Relaxed structures: CdSe/Cd0.125Mg0.875Se0.6875Te0.3125 on GaSb(001)

Each layer is strained to the substrate's lattice, and an alloy is one quasirandom cell.

Bulk Cd0.125Mg0.875Se0.6875Te0.3125, strained in its (001) plane (2 Cd, 14 Mg, 11 Se and 5 Te atoms), relaxed in r2SCAN+rVV10:
32
Lattice="8.6394 0 0 0 8.6394 0 0 0 12.2008" pbc="T T T"
Mg 4.321 0 0.768
Mg 4.321 4.322 0.815
Cd 8.625 0.092 0.897
Mg 8.636 4.195 0.978
Se 2.209 4.324 2.296
Se 6.428 4.309 2.304
Se 2.25 8.636 2.332
Se 6.377 8.615 2.324
Mg 6.341 2.142 3.694
Mg 2.298 2.181 3.706
Mg 2.178 6.456 3.768
Mg 6.455 6.456 3.756
Te 8.63 2.186 5.215
Se 8.623 6.448 5.2
Se 4.33 6.452 5.239
Se 4.329 2.185 5.259
Mg 4.315 0 6.63
Mg 4.428 4.319 6.725
Mg 0.004 8.523 6.723
Mg 8.528 4.433 6.834
Se 6.441 4.272 8.338
Te 2.191 0.019 8.393
Te 6.449 0.077 8.364
Te 2.195 4.298 8.357
Cd 6.381 6.412 9.918
Mg 6.459 2.303 10.03
Mg 2.308 6.461 10.021
Mg 2.175 2.181 10.131
Se 4.345 2.183 11.549
Se 8.613 2.237 11.512
Te 0.018 6.412 11.548
Se 4.311 6.461 11.591

A superlattice of the two layers (27 Cd, 21 Mg, 42 Se and 6 Te atoms), relaxed in r2SCAN:
96
Lattice="8.6394 0 0 0 8.6394 0 0 0 36.6557" pbc="T T T"
Cd 4.316 4.35 0.658
Cd 0.001 4.408 0.695
Cd 0 8.549 0.7
Cd 4.317 8.609 0.652
Se 2.171 4.342 2.227
Se 6.467 4.343 2.222
Se 2.174 8.613 2.225
Se 6.463 8.613 2.222
Cd 2.159 2.158 3.748
Cd 6.479 2.158 3.744
Cd 2.173 6.478 3.8
Cd 6.464 6.478 3.797
Se 4.32 2.159 5.299
Se 8.638 2.159 5.296
Se 4.319 6.479 5.35
Se 8.638 6.479 5.321
Cd 4.319 0.013 6.868
Cd 8.638 0.006 6.857
Cd 4.319 4.305 6.869
Cd 8.638 4.312 6.858
Se 2.155 0.003 8.407
Se 6.482 0.003 8.407
Se 2.155 4.315 8.409
Se 6.482 4.315 8.409
Cd 6.48 6.48 9.95
Cd 2.157 2.159 9.957
Cd 6.48 2.158 9.956
Cd 2.157 6.48 9.95
Se 4.319 2.156 11.5
Se 8.638 2.158 11.502
Se 4.319 6.483 11.496
Se 8.638 6.481 11.501
Cd 8.637 0.002 13.05
Cd 4.32 4.321 13.038
Cd 8.637 4.317 13.045
Cd 4.319 8.638 13.051
Se 2.157 0.002 14.597
Se 6.48 0.003 14.601
Se 2.162 4.317 14.583
Se 6.475 4.317 14.589
Cd 2.171 2.164 16.139
Cd 6.466 2.163 16.146
Cd 2.145 6.474 16.132
Cd 6.493 6.476 16.139
Se 0.002 2.211 17.687
Se 4.315 2.154 17.724
Se 0.002 6.43 17.69
Se 4.316 6.48 17.667
Mg 4.318 4.346 19.092
Mg 4.307 8.608 19.099
Cd 0.009 0.003 19.172
Mg 0 4.315 19.168
Se 6.453 4.348 20.546
Se 2.185 4.35 20.553
Se 2.239 8.599 20.647
Se 6.398 8.6 20.606
Mg 6.369 2.166 21.931
Mg 2.273 2.187 21.959
Mg 2.174 6.439 22.088
Mg 6.464 6.46 22.053
Se 4.334 2.19 23.489
Te 8.629 2.186 23.499
Se 4.338 6.442 23.534
Se 8.621 6.438 23.508
Mg 4.312 0.013 24.89
Mg 4.42 4.296 25.006
Mg 0.01 8.52 25.013
Mg 8.53 4.423 25.132
Te 6.443 0.073 26.638
Se 6.435 4.257 26.623
Te 2.201 0.024 26.673
Te 2.198 4.3 26.653
Cd 6.38 6.406 28.204
Mg 6.465 2.291 28.319
Mg 2.315 6.472 28.313
Mg 2.167 2.177 28.422
Se 4.345 2.184 29.837
Se 8.61 2.237 29.803
Te 0.02 6.407 29.838
Se 4.312 6.462 29.889
Mg 4.338 0.005 31.27
Mg 4.319 4.32 31.317
Cd 8.619 0.089 31.392
Mg 8.633 4.19 31.474
Se 2.256 0.001 32.807
Se 2.205 4.315 32.809
Se 6.428 4.317 32.815
Se 6.379 8.633 32.842
Mg 2.314 2.156 34.211
Mg 6.322 2.16 34.22
Mg 2.171 6.48 34.265
Mg 6.465 6.47 34.281
Te 0.001 2.155 35.706
Se 0.003 6.481 35.679
Se 4.313 6.476 35.712
Se 4.315 2.162 35.79
